Relaxed structures: Cu2Al

The outermost plane of Al on both faces of a (001) film of Cu2Al was replaced by Ti, In or Sn. The film has 12 atoms in its cell. They relaxed, at the in-plane lattice that an earlier step gave it.

A (001) film of Cu2Al, about 8 Å thick ({0001} on the underlying hexagonal axes), relaxed in PBEsol (GPAW):
12
Lattice="4.4159 0 0 -2.2079 3.9372 0 0 0 19.3601" pbc="T T F"
Al 3.06 0 6.358
Cu 0.83 1.309 6.49
Cu -1.378 2.628 6.49
Al 1.35 0 8.596
Cu 3.584 1.305 8.617
Cu 1.377 2.632 8.617
Cu 0.831 1.305 10.743
Cu -1.377 2.632 10.743
Al 3.066 0 10.764
Cu 3.586 1.309 12.87
Cu 1.378 2.628 12.87
Al 1.356 0 13.003

A (001) film of Cu2Al, about 8 Å thick ({0001} on the underlying hexagonal axes), with Ti for the outermost Al, relaxed in PBEsol (GPAW):
12
Lattice="4.4159 0 0 -2.2079 3.9372 0 0 0 19.6168" pbc="T T F"
Ti 3.294 0 6.489
Cu 1.066 1.33 6.606
Cu -1.142 2.607 6.606
Al 1.338 0 8.674
Cu 3.563 1.297 8.75
Cu 1.355 2.64 8.75
Al 3.078 0 10.943
Cu 0.853 1.297 10.867
Cu -1.355 2.64 10.867
Cu 3.35 1.33 13.01
Cu 1.142 2.607 13.01
Ti 1.122 0 13.128

A (001) film of Cu2Al, about 8 Å thick ({0001} on the underlying hexagonal axes), with In for the outermost Al, relaxed in PBEsol (GPAW):
12
Lattice="4.4159 0 0 -2.2079 3.9372 0 0 0 19.6168" pbc="T T F"
In 2.958 0 6.065
Cu 0.739 1.321 6.64
Cu 2.947 2.616 6.64
Al 1.353 0 8.718
Cu 3.586 1.31 8.74
Cu 1.378 2.627 8.74
Al 3.062 0 10.899
Cu 0.83 1.31 10.877
Cu -1.378 2.627 10.877
Cu -0.739 1.321 12.977
Cu 1.469 2.616 12.977
In 1.458 0 13.552

A (001) film of Cu2Al, about 8 Å thick ({0001} on the underlying hexagonal axes), with Sn for the outermost Al, relaxed in PBEsol (GPAW):
12
Lattice="4.4159 0 0 -2.2079 3.9372 0 0 0 19.6168" pbc="T T F"
Sn 3.001 0 6.144
Cu 0.774 1.327 6.657
Cu -1.434 2.61 6.657
Al 1.377 0 8.724
Cu 3.602 1.297 8.76
Cu 1.394 2.64 8.76
Al 3.039 0 10.893
Cu 0.814 1.297 10.857
Cu -1.394 2.64 10.857
Cu 3.642 1.327 12.96
Cu 1.434 2.61 12.96
Sn 1.415 0 13.472
